Relaxed structures from a DFT study of these cases:
- TiI4 adsorbed on methylated amorphous SiO2 (a model of SiOCH), with 2.8 Si-CH3 and 1.4 OH per nm²
- the reaction O-H* + TiI4 → O-TiI3* + HI on methylated amorphous SiO2 (a model of SiOCH), with 2.8 Si-CH3 and 1.4 OH per nm²

They can include metastable forms and reference structures, such as a clean host or a free molecule. Learned potentials proposed many of the starting structures, and made any amorphous part.

A slab (C4H20I4O56Si29Ti), relaxed in r2SCAN+rVV10 with the first 34 atoms held:
114
Lattice="12.0481 0 0 -0.1842 12.0409 0 0 0 30" pbc="T T F"
H 6.495 8.504 6
H 1.397 2.37 6.221
H 5.891 4.253 6.189
H 11.44 11.547 6.236
O 0.269 11.59 6.618
O 0.771 2.226 6.933
O 8.161 3.645 7.092
H 10.634 4.226 7.212
Si 6.606 3.958 7.436
Si 6.571 8.685 7.449
Si 0.771 0.764 7.654
O 7.192 10.182 7.744
H 2.94 4.14 7.884
Si 9.444 3.98 8.027
O 5.941 2.668 8.148
O 7.549 7.546 8.092
O 5.076 8.57 8.086
O 2.237 0.405 8.21
O 6.488 5.182 8.481
O 9.145 0.083 8.704
O 11.695 0.874 8.784
O 9.067 5.368 8.81
O 3.884 10.753 8.875
O 9.703 2.679 8.951
Si 7.654 6.183 8.968
Si 7.948 10.878 9
Si 3.326 0.06 9.346
Si 10.2 1.178 9.301
Si 4.285 9.267 9.312
O 8.806 9.659 9.647
O 2.968 8.441 9.835
O 6.863 11.426 10.101
O 5.329 9.28 10.562
O 2.308 11.819 10.685
Si 3.016 4.3 9.331
O 3.016 5.894 9.47
O 4.474 1.163 9.662
Si 5.367 2.514 9.671
O 4.382 3.743 9.991
O 1.798 3.606 10.15
O 7.303 6.465 10.514
Si 2.85 7.024 10.582
O 6.535 2.624 10.814
O 10.323 1.086 10.904
Si 9.203 9.478 11.211
O 1.409 6.792 11.292
O 11.725 3.259 11.543
O 10.683 10.023 11.469
O 4.135 7.034 11.586
Si 1.295 3.318 11.664
O 9.018 7.965 11.72
Si 7.094 11.466 11.715
Si 10.466 2.33 11.93
O 9.04 3.154 11.873
Si 4.969 8.403 11.919
Si 7.579 2.411 12.041
Si 7.671 7.091 11.951
Si 2.003 0.296 12.129
O 7.935 0.845 12.07
O 8.178 10.35 12.095
O 1.97 1.932 12.206
O 0.31 11.841 12.324
O 6.409 7.967 12.518
O 1.68 4.574 12.648
O 5.865 11.267 12.745
Si 1.154 6.123 12.756
Si 11.437 10.606 12.772
O 3.979 9.254 12.868
O 7.99 5.955 13.03
O 0.291 9.363 13.267
O 2.734 11.619 13.257
O 10.761 1.815 13.42
O 11.691 6.132 13.354
O 7.076 2.757 13.545
O 1.925 7.169 13.748
H 9.222 3.894 13.754
O 10.395 11.232 13.862
Si 3.354 10.285 13.955
Si 1.133 8.486 14.34
Si 5.968 11.244 14.411
Si 10.329 0.681 14.495
O 9.168 4.287 14.635
Si 8.489 5.777 14.572
H 7.057 9.108 14.708
H 8.276 10.374 14.723
O 6.241 0.723 14.935
O 8.795 1.03 14.861
Si 7.386 1.868 14.917
Si 11.282 6.506 14.926
O 9.691 6.828 14.935
O 2.268 9.498 14.877
O 4.528 10.724 14.948
C 7.271 10.122 15.05
H 6.221 5.458 15.434
O 0.042 7.879 15.367
I 2.942 2.533 15.634
H 11.446 4.197 15.746
C 7.089 6.05 15.726
H 6.8 7.103 15.699
O 11.281 0.721 15.801
C 11.802 5.172 16.077
H 7.242 10.13 16.142
H 0.844 5.142 16.15
H 11.211 1.45 16.423
C 7.233 2.776 16.502
H 6.315 3.363 16.541
H 8.08 3.423 16.709
H 7.347 5.806 16.757
H 11.412 5.362 17.079
H 7.165 2.02 17.288
Ti 2.536 1.669 17.985
I 2.315 11.186 17.976
I 0.294 2.543 18.874
I 4.397 2.497 19.513

A slab (C4H20I4O56Si29Ti), relaxed in r2SCAN+rVV10 with the first 34 atoms held:
114
Lattice="12.0481 0 0 -0.1842 12.0409 0 0 0 30" pbc="T T F"
H 6.495 8.504 6
H 1.397 2.37 6.221
H 5.891 4.253 6.189
H 11.44 11.547 6.236
O 0.269 11.59 6.618
O 0.771 2.226 6.933
O 8.161 3.645 7.092
H 10.634 4.226 7.212
Si 6.606 3.958 7.436
Si 6.571 8.685 7.449
Si 0.771 0.764 7.654
O 7.192 10.182 7.744
H 2.94 4.14 7.884
Si 9.444 3.98 8.027
O 5.941 2.668 8.148
O 7.549 7.546 8.092
O 5.076 8.57 8.086
O 2.237 0.405 8.21
O 6.488 5.182 8.481
O 9.145 0.083 8.704
O 11.695 0.874 8.784
O 9.067 5.368 8.81
O 3.884 10.753 8.875
O 9.703 2.679 8.951
Si 7.654 6.183 8.968
Si 7.948 10.878 9
Si 3.326 0.06 9.346
Si 10.2 1.178 9.301
Si 4.285 9.267 9.312
O 8.806 9.659 9.647
O 2.968 8.441 9.835
O 6.863 11.426 10.101
O 5.329 9.28 10.562
O 2.308 11.819 10.685
Si 3.021 4.3 9.329
O 3.017 5.894 9.466
O 4.471 1.164 9.66
Si 5.366 2.512 9.67
O 4.389 3.747 9.99
O 1.809 3.594 10.146
O 7.313 6.458 10.519
Si 2.85 7.023 10.58
O 6.528 2.609 10.819
O 10.331 1.095 10.902
Si 9.202 9.48 11.213
O 1.405 6.786 11.281
O 11.729 3.279 11.53
O 10.678 10.037 11.484
O 4.135 7.032 11.582
Si 1.303 3.32 11.662
O 9.024 7.966 11.717
Si 7.094 11.466 11.715
O 9.028 3.168 11.843
Si 10.459 2.362 11.898
Si 4.97 8.401 11.92
Si 7.579 2.405 12.04
Si 7.68 7.088 11.955
Si 2.01 0.292 12.135
O 7.951 0.841 12.073
O 8.174 10.347 12.096
O 1.955 1.928 12.215
O 0.318 11.832 12.355
O 6.412 7.962 12.513
O 1.695 4.575 12.639
O 5.862 11.275 12.74
Si 1.16 6.123 12.75
Si 11.429 10.606 12.794
O 3.982 9.248 12.873
O 8.012 5.969 13.046
O 2.749 11.613 13.25
O 0.241 9.353 13.323
O 10.736 1.849 13.396
O 11.704 6.112 13.361
O 7.098 2.748 13.55
O 1.934 7.183 13.723
H 9.192 3.894 13.75
O 10.38 11.266 13.871
Si 3.356 10.281 13.962
Si 1.135 8.474 14.36
Si 5.967 11.239 14.408
Si 10.299 0.72 14.459
O 9.159 4.276 14.636
Si 8.506 5.779 14.591
H 7.064 9.103 14.656
H 8.278 10.373 14.739
O 6.248 0.717 14.93
O 8.8 1.032 14.917
Si 7.376 1.873 14.938
Si 11.317 6.456 14.948
O 2.261 9.503 14.878
O 4.533 10.716 14.95
O 9.729 6.798 14.969
C 7.266 10.107 15.033
H 0.05 1.558 15.439
O 0.087 7.817 15.397
H 6.235 5.488 15.456
O 11.353 0.995 15.718
C 7.109 6.073 15.743
H 6.832 7.129 15.709
H 11.332 4.166 15.843
H 0.879 4.94 15.974
C 11.849 5.098 16.065
H 7.213 10.084 16.124
C 7.174 2.791 16.506
H 6.232 3.341 16.519
I 2.262 1.255 16.659
H 7.994 3.47 16.718
H 7.367 5.834 16.775
H 11.648 5.361 17.106
H 7.128 2.045 17.303
I 10.501 10.304 17.332
Ti 12.03 0.429 17.779
I 10.54 2.302 18.717
I 0.95 11.697 19.948

A slab (C4H20I4O56Si29Ti), relaxed in r2SCAN+rVV10 with the first 34 atoms held:
114
Lattice="12.0481 0 0 -0.1842 12.0409 0 0 0 30" pbc="T T F"
H 6.495 8.504 6
H 1.397 2.37 6.221
H 5.891 4.253 6.189
H 11.44 11.547 6.236
O 0.269 11.59 6.618
O 0.771 2.226 6.933
O 8.161 3.645 7.092
H 10.634 4.226 7.212
Si 6.606 3.958 7.436
Si 6.571 8.685 7.449
Si 0.771 0.764 7.654
O 7.192 10.182 7.744
H 2.94 4.14 7.884
Si 9.444 3.98 8.027
O 5.941 2.668 8.148
O 7.549 7.546 8.092
O 5.076 8.57 8.086
O 2.237 0.405 8.21
O 6.488 5.182 8.481
O 9.145 0.083 8.704
O 11.695 0.874 8.784
O 9.067 5.368 8.81
O 3.884 10.753 8.875
O 9.703 2.679 8.951
Si 7.654 6.183 8.968
Si 7.948 10.878 9
Si 3.326 0.06 9.346
Si 10.2 1.178 9.301
Si 4.285 9.267 9.312
O 8.806 9.659 9.647
O 2.968 8.441 9.835
O 6.863 11.426 10.101
O 5.329 9.28 10.562
O 2.308 11.819 10.685
Si 3.015 4.3 9.33
O 3.012 5.894 9.476
O 4.474 1.163 9.662
Si 5.367 2.514 9.671
O 4.382 3.744 9.992
O 1.797 3.602 10.144
O 7.302 6.464 10.515
Si 2.848 7.027 10.586
O 6.533 2.624 10.817
O 10.324 1.086 10.903
Si 9.205 9.475 11.21
O 1.407 6.798 11.3
O 11.721 3.265 11.536
O 10.689 10.011 11.465
O 4.132 7.038 11.591
Si 1.291 3.32 11.658
O 9.016 7.963 11.72
Si 7.098 11.465 11.715
Si 10.466 2.332 11.927
O 9.04 3.156 11.871
Si 4.966 8.407 11.922
Si 7.58 2.41 12.042
Si 7.668 7.091 11.952
Si 2.001 0.295 12.129
O 7.939 0.845 12.065
O 8.183 10.351 12.094
O 1.961 1.932 12.203
O 0.311 11.833 12.321
O 6.407 7.97 12.518
O 1.681 4.576 12.639
O 5.871 11.267 12.747
Si 1.156 6.125 12.762
Si 11.442 10.595 12.768
O 3.976 9.259 12.87
O 7.985 5.959 13.035
O 0.296 9.354 13.267
O 2.734 11.626 13.261
O 10.767 1.814 13.414
O 11.695 6.127 13.364
O 7.086 2.751 13.549
H 9.218 3.9 13.741
O 1.93 7.17 13.755
O 10.394 11.221 13.853
Si 3.352 10.29 13.96
Si 1.137 8.487 14.349
Si 5.973 11.241 14.413
Si 10.344 0.672 14.484
O 9.176 4.289 14.625
Si 8.492 5.777 14.574
H 7.048 9.098 14.714
H 8.276 10.357 14.723
O 6.256 0.719 14.942
O 8.81 1.013 14.855
Si 7.406 1.858 14.918
Si 11.285 6.505 14.935
O 9.693 6.827 14.941
O 2.268 9.504 14.885
O 4.53 10.729 14.948
C 7.27 10.111 15.053
I 3.149 2.806 15.407
H 6.221 5.461 15.444
O 0.046 7.876 15.375
C 7.097 6.042 15.738
H 6.817 7.097 15.73
O 11.313 0.704 15.776
H 11.435 4.197 15.759
H 0.845 5.131 16.146
C 11.803 5.169 16.087
H 7.243 10.123 16.145
H 11.353 1.484 16.335
C 7.28 2.77 16.502
H 6.396 3.406 16.532
H 8.157 3.377 16.709
H 7.36 5.779 16.763
H 11.428 5.362 17.095
H 7.171 2.023 17.292
Ti 3.13 2.37 17.9
I 4.256 0.141 18.327
I 0.725 2.321 18.774
I 4.391 4.244 19.08

A slab (C4H20I4O56Si29Ti), relaxed in r2SCAN+rVV10 with the first 34 atoms held:
114
Lattice="12.0481 0 0 -0.1842 12.0409 0 0 0 30" pbc="T T F"
H 6.495 8.504 6
H 1.397 2.37 6.221
H 5.891 4.253 6.189
H 11.44 11.547 6.236
O 0.269 11.59 6.618
O 0.771 2.226 6.933
O 8.161 3.645 7.092
H 10.634 4.226 7.212
Si 6.606 3.958 7.436
Si 6.571 8.685 7.449
Si 0.771 0.764 7.654
O 7.192 10.182 7.744
H 2.94 4.14 7.884
Si 9.444 3.98 8.027
O 5.941 2.668 8.148
O 7.549 7.546 8.092
O 5.076 8.57 8.086
O 2.237 0.405 8.21
O 6.488 5.182 8.481
O 9.145 0.083 8.704
O 11.695 0.874 8.784
O 9.067 5.368 8.81
O 3.884 10.753 8.875
O 9.703 2.679 8.951
Si 7.654 6.183 8.968
Si 7.948 10.878 9
Si 3.326 0.06 9.346
Si 10.2 1.178 9.301
Si 4.285 9.267 9.312
O 8.806 9.659 9.647
O 2.968 8.441 9.835
O 6.863 11.426 10.101
O 5.329 9.28 10.562
O 2.308 11.819 10.685
Si 3.014 4.299 9.331
O 3.012 5.894 9.471
O 4.474 1.164 9.663
Si 5.367 2.516 9.67
O 4.381 3.745 9.99
O 1.798 3.601 10.148
O 7.304 6.468 10.514
Si 2.849 7.024 10.583
O 6.537 2.634 10.809
O 10.324 1.085 10.903
Si 9.199 9.484 11.214
O 1.409 6.79 11.296
O 11.727 3.255 11.543
O 10.677 10.033 11.482
O 4.135 7.034 11.585
Si 1.297 3.314 11.664
O 9.019 7.97 11.72
Si 7.091 11.471 11.716
Si 10.469 2.326 11.933
O 9.045 3.153 11.878
Si 4.971 8.402 11.919
Si 7.578 2.417 12.038
Si 7.674 7.092 11.95
Si 2.005 0.295 12.13
O 7.93 0.852 12.056
O 8.176 10.357 12.099
O 1.973 1.929 12.208
O 0.313 11.838 12.328
O 6.411 7.966 12.517
O 1.687 4.569 12.646
O 5.864 11.275 12.749
Si 1.157 6.116 12.758
Si 11.443 10.603 12.781
O 3.985 9.253 12.871
O 7.998 5.957 13.026
O 0.296 9.353 13.264
O 2.732 11.615 13.259
O 10.773 1.804 13.418
O 11.697 6.125 13.362
O 7.066 2.765 13.538
H 9.234 3.898 13.729
O 1.934 7.161 13.748
O 10.432 11.227 13.906
Si 3.357 10.283 13.956
Si 1.138 8.475 14.337
Si 5.963 11.256 14.416
Si 10.321 0.691 14.505
O 9.189 4.287 14.613
Si 8.501 5.771 14.566
H 7.056 9.12 14.699
H 8.271 10.389 14.746
O 8.771 1.008 14.804
O 6.225 0.737 14.939
Si 7.383 1.87 14.906
Si 11.288 6.494 14.937
O 9.698 6.824 14.942
O 2.27 9.492 14.873
O 4.524 10.73 14.953
C 7.263 10.129 15.057
H 6.25 5.39 15.44
O 0.048 7.874 15.369
H 6.76 7.067 15.647
I 2.929 2.446 15.672
C 7.092 6.028 15.713
H 11.447 4.187 15.801
O 11.148 0.899 15.877
C 11.812 5.17 16.097
H 7.219 10.122 16.149
H 11.798 0.246 16.15
H 0.855 5.138 16.155
C 7.278 2.767 16.499
H 6.328 3.293 16.603
H 8.1 3.459 16.656
H 7.357 5.83 16.752
H 11.441 5.386 17.102
H 7.313 2.002 17.279
I 1.464 11.131 17.811
Ti 2.505 1.491 17.983
I 0.771 2.907 19.177
I 4.667 1.485 19.321

A slab (C4H20I4O56Si29Ti), relaxed in r2SCAN+rVV10 with the first 34 atoms held:
114
Lattice="12.0481 0 0 -0.1842 12.0409 0 0 0 30" pbc="T T F"
H 6.495 8.504 6
H 1.397 2.37 6.221
H 5.891 4.253 6.189
H 11.44 11.547 6.236
O 0.269 11.59 6.618
O 0.771 2.226 6.933
O 8.161 3.645 7.092
H 10.634 4.226 7.212
Si 6.606 3.958 7.436
Si 6.571 8.685 7.449
Si 0.771 0.764 7.654
O 7.192 10.182 7.744
H 2.94 4.14 7.884
Si 9.444 3.98 8.027
O 5.941 2.668 8.148
O 7.549 7.546 8.092
O 5.076 8.57 8.086
O 2.237 0.405 8.21
O 6.488 5.182 8.481
O 9.145 0.083 8.704
O 11.695 0.874 8.784
O 9.067 5.368 8.81
O 3.884 10.753 8.875
O 9.703 2.679 8.951
Si 7.654 6.183 8.968
Si 7.948 10.878 9
Si 3.326 0.06 9.346
Si 10.2 1.178 9.301
Si 4.285 9.267 9.312
O 8.806 9.659 9.647
O 2.968 8.441 9.835
O 6.863 11.426 10.101
O 5.329 9.28 10.562
O 2.308 11.819 10.685
Si 3.013 4.298 9.331
O 3.008 5.893 9.468
O 4.473 1.164 9.664
Si 5.366 2.516 9.669
O 4.381 3.746 9.99
O 1.801 3.597 10.152
O 7.31 6.465 10.516
Si 2.85 7.023 10.581
O 6.54 2.637 10.802
O 10.325 1.086 10.904
Si 9.201 9.487 11.214
O 1.411 6.788 11.297
O 10.677 10.038 11.488
O 11.731 3.254 11.55
O 4.139 7.03 11.58
Si 1.302 3.312 11.669
O 9.023 7.973 11.719
Si 7.09 11.472 11.715
Si 10.47 2.325 11.935
O 9.046 3.153 11.878
Si 4.975 8.397 11.917
Si 7.576 2.42 12.033
Si 7.681 7.093 11.951
Si 2.007 0.291 12.132
O 7.927 0.854 12.054
O 8.176 10.358 12.099
O 1.974 1.926 12.215
O 0.318 11.832 12.342
O 6.415 7.964 12.516
O 1.695 4.568 12.648
O 5.863 11.273 12.748
Si 1.164 6.115 12.761
Si 11.437 10.604 12.794
O 3.988 9.242 12.873
O 8.013 5.965 13.032
O 0.276 9.349 13.29
O 2.742 11.606 13.25
O 10.768 1.803 13.421
O 11.707 6.117 13.37
O 7.053 2.774 13.526
H 9.226 3.896 13.725
O 1.938 7.166 13.745
O 10.425 11.237 13.913
Si 3.36 10.275 13.954
Si 1.138 8.471 14.348
Si 5.959 11.265 14.416
Si 10.298 0.699 14.51
O 9.183 4.278 14.612
Si 8.511 5.768 14.573
H 7.044 9.133 14.736
H 8.269 10.394 14.73
O 8.746 1.018 14.792
O 6.202 0.75 14.926
Si 7.362 1.883 14.898
O 2.271 9.492 14.875
Si 11.308 6.473 14.951
O 9.718 6.804 14.963
O 4.525 10.724 14.953
C 7.265 10.15 15.064
H 6.24 5.449 15.427
O 0.069 7.85 15.39
C 7.105 6.045 15.721
H 6.815 7.097 15.682
I 2.801 2.107 15.82
H 11.458 4.156 15.78
O 11.076 0.911 15.907
H 11.84 0.37 16.124
H 0.887 5.082 16.111
C 11.843 5.129 16.086
H 7.24 10.171 16.157
C 7.254 2.788 16.486
H 6.32 3.344 16.572
H 8.093 3.457 16.651
H 7.359 5.81 16.755
H 11.505 5.328 17.105
H 7.256 2.03 17.273
I 1.039 10.878 17.913
Ti 2.773 0.865 18.033
I 5.108 0.05 18.609
I 1.936 2.452 19.834

A slab (C4H20I4O56Si29Ti), relaxed in r2SCAN+rVV10 with the first 34 atoms held:
114
Lattice="12.0481 0 0 -0.1842 12.0409 0 0 0 30" pbc="T T F"
H 6.495 8.504 6
H 1.397 2.37 6.221
H 5.891 4.253 6.189
H 11.44 11.547 6.236
O 0.269 11.59 6.618
O 0.771 2.226 6.933
O 8.161 3.645 7.092
H 10.634 4.226 7.212
Si 6.606 3.958 7.436
Si 6.571 8.685 7.449
Si 0.771 0.764 7.654
O 7.192 10.182 7.744
H 2.94 4.14 7.884
Si 9.444 3.98 8.027
O 5.941 2.668 8.148
O 7.549 7.546 8.092
O 5.076 8.57 8.086
O 2.237 0.405 8.21
O 6.488 5.182 8.481
O 9.145 0.083 8.704
O 11.695 0.874 8.784
O 9.067 5.368 8.81
O 3.884 10.753 8.875
O 9.703 2.679 8.951
Si 7.654 6.183 8.968
Si 7.948 10.878 9
Si 3.326 0.06 9.346
Si 10.2 1.178 9.301
Si 4.285 9.267 9.312
O 8.806 9.659 9.647
O 2.968 8.441 9.835
O 6.863 11.426 10.101
O 5.329 9.28 10.562
O 2.308 11.819 10.685
Si 3.021 4.299 9.329
O 3.019 5.893 9.464
O 4.471 1.164 9.66
Si 5.366 2.512 9.67
O 4.389 3.747 9.99
O 1.809 3.594 10.146
O 7.314 6.456 10.52
Si 2.851 7.022 10.578
O 6.529 2.608 10.819
O 10.33 1.095 10.903
Si 9.202 9.479 11.213
O 1.404 6.785 11.276
O 11.727 3.28 11.528
O 10.678 10.035 11.487
O 4.135 7.031 11.581
Si 1.302 3.32 11.661
O 9.024 7.965 11.716
Si 7.093 11.466 11.715
O 9.026 3.168 11.843
Si 10.458 2.364 11.898
Si 4.969 8.4 11.92
Si 7.578 2.404 12.04
Si 7.68 7.088 11.956
Si 2.009 0.29 12.135
O 7.951 0.84 12.073
O 8.173 10.346 12.096
O 1.952 1.926 12.214
O 0.319 11.827 12.358
O 6.411 7.961 12.513
O 1.694 4.575 12.637
Si 1.159 6.124 12.745
O 5.861 11.274 12.739
Si 11.426 10.605 12.798
O 3.982 9.247 12.873
O 8.013 5.971 13.049
O 0.232 9.351 13.335
O 2.748 11.612 13.25
O 10.736 1.852 13.396
O 11.702 6.117 13.352
O 7.095 2.748 13.548
H 9.181 3.892 13.748
O 1.934 7.183 13.718
O 10.376 11.27 13.872
Si 3.355 10.279 13.962
Si 1.133 8.47 14.363
Si 5.966 11.238 14.407
Si 10.297 0.723 14.459
O 9.153 4.271 14.636
Si 8.506 5.777 14.594
H 7.067 9.103 14.661
H 8.277 10.376 14.738
O 6.247 0.716 14.929
O 8.8 1.037 14.918
Si 7.373 1.874 14.938
Si 11.321 6.445 14.944
O 2.261 9.5 14.878
O 4.532 10.715 14.949
O 9.734 6.789 14.975
C 7.266 10.109 15.034
H 0.057 1.551 15.436
O 0.094 7.803 15.403
H 6.234 5.496 15.462
O 11.353 0.998 15.717
C 7.112 6.076 15.748
H 6.84 7.133 15.716
H 11.365 4.131 15.761
H 0.895 4.927 15.947
C 11.861 5.064 16.028
H 7.215 10.09 16.125
C 7.167 2.793 16.505
H 6.228 3.347 16.514
I 2.262 1.242 16.664
H 7.99 3.467 16.721
H 7.37 5.835 16.779
H 11.64 5.276 17.076
H 7.114 2.046 17.302
I 10.475 10.318 17.327
Ti 12.023 0.43 17.779
I 10.547 2.313 18.718
I 0.935 11.68 19.945

A slab (C4H19I3O56Si29Ti), relaxed in r2SCAN+rVV10 with the first 34 atoms held:
112
Lattice="12.0481 0 0 -0.1842 12.0409 0 0 0 30" pbc="T T F"
H 6.495 8.504 6
H 1.397 2.37 6.221
H 5.891 4.253 6.189
H 11.44 11.547 6.236
O 0.269 11.59 6.618
O 0.771 2.226 6.933
O 8.161 3.645 7.092
H 10.634 4.226 7.212
Si 6.606 3.958 7.436
Si 6.571 8.685 7.449
Si 0.771 0.764 7.654
O 7.192 10.182 7.744
H 2.94 4.14 7.884
Si 9.444 3.98 8.027
O 5.941 2.668 8.148
O 7.549 7.546 8.092
O 5.076 8.57 8.086
O 2.237 0.405 8.21
O 6.488 5.182 8.481
O 9.145 0.083 8.704
O 11.695 0.874 8.784
O 9.067 5.368 8.81
O 3.884 10.753 8.875
O 9.703 2.679 8.951
Si 7.654 6.183 8.968
Si 7.948 10.878 9
Si 3.326 0.06 9.346
Si 10.2 1.178 9.301
Si 4.285 9.267 9.312
O 8.806 9.659 9.647
O 2.968 8.441 9.835
O 6.863 11.426 10.101
O 5.329 9.28 10.562
O 2.308 11.819 10.685
Si 3.016 4.299 9.331
O 3.013 5.894 9.467
O 4.473 1.164 9.662
Si 5.366 2.514 9.669
O 4.384 3.746 9.99
O 1.803 3.599 10.152
O 7.309 6.463 10.516
Si 2.851 7.023 10.58
O 6.536 2.624 10.81
O 10.328 1.09 10.904
Si 9.203 9.481 11.212
O 1.41 6.79 11.29
O 11.731 3.265 11.545
O 10.682 10.03 11.477
O 4.139 7.031 11.58
Si 1.304 3.317 11.67
O 9.022 7.968 11.72
Si 7.093 11.467 11.715
Si 10.468 2.342 11.92
O 9.039 3.159 11.867
Si 4.972 8.4 11.918
Si 7.578 2.412 12.036
Si 7.677 7.09 11.953
Si 2.009 0.293 12.134
O 7.938 0.847 12.063
O 8.18 10.354 12.096
O 1.969 1.927 12.212
O 0.316 11.834 12.343
O 6.413 7.966 12.516
O 1.693 4.574 12.646
O 5.866 11.27 12.745
Si 1.16 6.121 12.755
Si 11.438 10.601 12.782
O 3.983 9.245 12.871
O 8.002 5.96 13.034
O 0.272 9.353 13.292
O 2.744 11.608 13.25
O 10.756 1.821 13.413
O 11.698 6.123 13.352
O 7.072 2.759 13.538
H 9.21 3.894 13.738
O 1.932 7.171 13.742
O 10.397 11.237 13.878
Si 3.357 10.276 13.959
Si 1.135 8.475 14.352
Si 5.962 11.25 14.412
Si 10.293 0.693 14.466
O 9.16 4.273 14.626
Si 8.498 5.77 14.577
H 7.054 9.12 14.71
H 8.276 10.381 14.736
O 8.766 1.009 14.841
O 6.216 0.733 14.928
Si 7.366 1.872 14.914
Si 11.3 6.476 14.933
O 2.265 9.497 14.878
O 9.709 6.805 14.95
O 4.53 10.714 14.951
C 7.268 10.132 15.055
H 6.227 5.465 15.436
O 0.059 7.847 15.382
C 7.098 6.053 15.729
H 6.816 7.107 15.7
O 11.202 0.862 15.807
H 11.415 4.163 15.751
H 0.873 5.046 16.061
C 11.831 5.122 16.055
H 7.23 10.136 16.148
I 2.535 1.8 16.204
C 7.233 2.771 16.504
H 6.322 3.368 16.552
H 8.09 3.405 16.709
H 7.355 5.809 16.761
Ti 0.324 0.899 17.123
H 11.513 5.325 17.08
H 7.165 2.01 17.285
I 0.448 10.554 17.963
I 11.457 2.373 19.008
